Relaxed crystal structures

ScTi2VC4 (Cmmm), relaxed in r2SCAN:
{"group": "Cmmm", "cell": {"a": 6.178, "b": 8.701, "c": 3.062}, "sites": [["Sc", "2a", 0, 0, 0], ["Ti", "4f", 0.25, 0.25, 0.5], ["V", "2b", 0.5, 0, 0], ["C", "4h", 0.268, 0, 0.5], ["C", "4i", 0, 0.2588, 0]]}

ScTi2VC3N (Amm2), relaxed in r2SCAN:
{"group": "Amm2", "cell": {"a": 3.043, "b": 6.142, "c": 8.653}, "sites": [["Sc", "2a", 0, 0, 0], ["V", "2a", 0, 0, 0.4968], ["Ti", "4e", 0.5, 0.2509, 0.2515], ["C", "4e", 0.5, 0.2678, -0.0001], ["C", "2a", 0, 0, 0.2599], ["N", "2a", 0, 0, 0.7461]]}
